Relaxed structures from a DFT study of the asymmetric 48.2° grain boundary (5 -7 1)/(-1 -1 1) (Σ15) in bcc W

They can include metastable forms and reference structures, such as a clean host or a free molecule. Learned potentials proposed many of the starting structures, and made any amorphous part.

A form of the boundary (W176), relaxed in r2SCAN:
176
Lattice="7.7624 0 0.0043 3.8812 11.2041 0.01 1.9098 3.0898 32.7627" pbc="T T T"
W 9.051 10.756 0.102
W 3.881 9.858 0.303
W 6.462 8.965 0.502
W 9.044 8.073 0.679
W 3.881 7.183 0.864
W 6.454 6.285 1.021
W 9.057 5.384 1.159
W 3.892 4.493 1.343
W 6.466 3.58 1.502
W 1.295 2.68 1.68
W 3.889 1.782 1.883
W 6.465 0.881 2.099
W 5.174 11.191 2.288
W 7.761 10.295 2.518
W 10.329 9.416 2.711
W 5.174 8.515 2.942
W 7.736 7.63 3.073
W 2.596 6.764 3.215
W 7.77 4.933 3.422
W 5.162 5.886 3.447
W 2.624 4.06 3.633
W 5.183 3.145 3.858
W 7.752 2.216 4.029
W 2.607 1.337 4.205
W 5.179 0.477 4.509
W 3.861 10.742 4.688
W 6.478 9.821 4.938
W 8.969 8.942 5.166
W 3.821 8.101 5.413
W 8.927 6.216 5.452
W 6.552 4.577 5.671
W 9.099 3.617 5.827
W 3.779 5.522 5.854
W 3.938 2.842 6.176
W 6.456 7.25 6.341
W 1.339 0.873 6.457
W 6.539 2.021 6.689
W 7.821 11.495 6.922
W 10.349 10.324 7.026
W 5.412 9.502 7.558
W 9.466 7.31 7.653
W 5.458 4.826 7.875
W 1.697 2.771 8.119
W 8.09 5.012 8.364
W 4.204 7.213 8.461
W 8.004 9.363 8.479
W 4.259 2.612 8.775
W 11.911 11.659 8.803
W 6.764 7.181 9.385
W 2.91 4.978 9.46
W 6.781 11.602 9.522
W 6.806 2.704 9.576
W 10.657 9.388 9.551
W 9.354 7.157 10.377
W 5.487 9.382 10.387
W 9.359 11.606 10.383
W 5.507 4.955 10.473
W 1.617 2.691 10.598
W 8.077 4.958 11.321
W 4.198 7.164 11.312
W 8.07 9.382 11.307
W 4.218 2.671 11.404
W 11.951 11.631 11.42
W 6.786 7.175 12.235
W 6.783 2.685 12.292
W 2.909 4.941 12.255
W 10.659 9.385 12.256
W 6.787 11.619 12.27
W 1.615 2.687 13.218
W 5.491 4.933 13.173
W 9.37 7.162 13.152
W 5.493 9.389 13.164
W 9.366 11.63 13.167
W 4.2 2.68 14.109
W 8.08 4.93 14.085
W 4.196 7.162 14.08
W 8.08 9.395 14.078
W 11.958 11.633 14.105
W 6.785 2.681 15.016
W 2.905 4.928 15.007
W 6.786 7.16 14.992
W 10.663 9.392 15.002
W 6.787 11.635 15.01
W 1.611 2.682 15.932
W 5.494 4.927 15.927
W 9.371 7.159 15.919
W 5.493 9.391 15.919
W 9.371 11.635 15.922
W 4.2 2.682 16.838
W 8.078 4.926 16.84
W 4.201 7.158 16.841
W 8.078 9.39 16.832
W 11.96 11.635 16.828
W 6.784 2.682 17.749
W 6.786 11.636 17.744
W 2.909 4.925 17.757
W 6.786 7.157 17.768
W 10.666 9.389 17.752
W 1.614 2.684 18.655
W 5.492 4.921 18.682
W 9.375 7.155 18.68
W 5.491 9.387 18.674
W 9.371 11.637 18.65
W 11.957 11.63 19.541
W 4.205 2.687 19.592
W 8.078 4.928 19.595
W 4.202 7.155 19.608
W 8.08 9.384 19.586
W 6.785 2.698 20.489
W 2.912 4.932 20.504
W 6.785 7.141 20.524
W 10.662 9.376 20.504
W 6.788 11.632 20.467
W 1.62 2.686 21.339
W 9.374 7.153 21.448
W 5.495 9.358 21.439
W 9.354 11.646 21.356
W 5.502 4.935 21.452
W 11.954 11.626 22.161
W 8.065 9.362 22.287
W 4.213 2.71 22.376
W 8.085 4.935 22.372
W 4.217 7.16 22.382
W 6.79 2.715 23.237
W 2.915 4.929 23.209
W 6.765 11.613 23.184
W 10.662 9.339 23.3
W 6.808 7.136 23.374
W 1.661 2.658 23.956
W 9.312 11.705 23.984
W 5.568 4.954 24.281
W 9.367 7.104 24.298
W 5.481 9.305 24.396
W 11.874 11.546 24.64
W 8.113 9.491 24.884
W 4.105 7.007 25.106
W 8.16 4.815 25.202
W 3.222 3.993 25.734
W 5.75 2.822 25.837
W 7.033 12.296 26.071
W 12.233 13.444 26.302
W 7.115 7.067 26.418
W 9.633 11.475 26.584
W 9.793 8.795 26.905
W 4.472 10.7 26.932
W 7.019 9.739 27.088
W 9.751 6.216 27.347
W 4.645 8.101 27.308
W 4.603 5.375 27.593
W 7.093 4.496 27.821
W 9.71 3.575 28.071
W 8.392 13.84 28.251
W 10.964 12.98 28.555
W 5.82 12.101 28.73
W 8.388 11.171 28.901
W 10.947 10.256 29.126
W 8.409 8.431 29.313
W 5.802 9.383 29.338
W 10.975 7.553 29.544
W 5.836 6.687 29.686
W 8.397 5.802 29.818
W 3.243 4.9 30.048
W 5.811 4.022 30.242
W 8.397 3.126 30.471
W 7.107 13.436 30.661
W 9.683 12.535 30.877
W 12.276 11.636 31.079
W 7.105 10.737 31.258
W 9.679 9.824 31.416
W 4.514 8.933 31.601
W 7.118 8.032 31.738
W 9.691 7.134 31.895
W 4.528 6.244 32.081
W 7.11 5.352 32.258
W 9.69 4.459 32.457
W 4.521 3.561 32.657
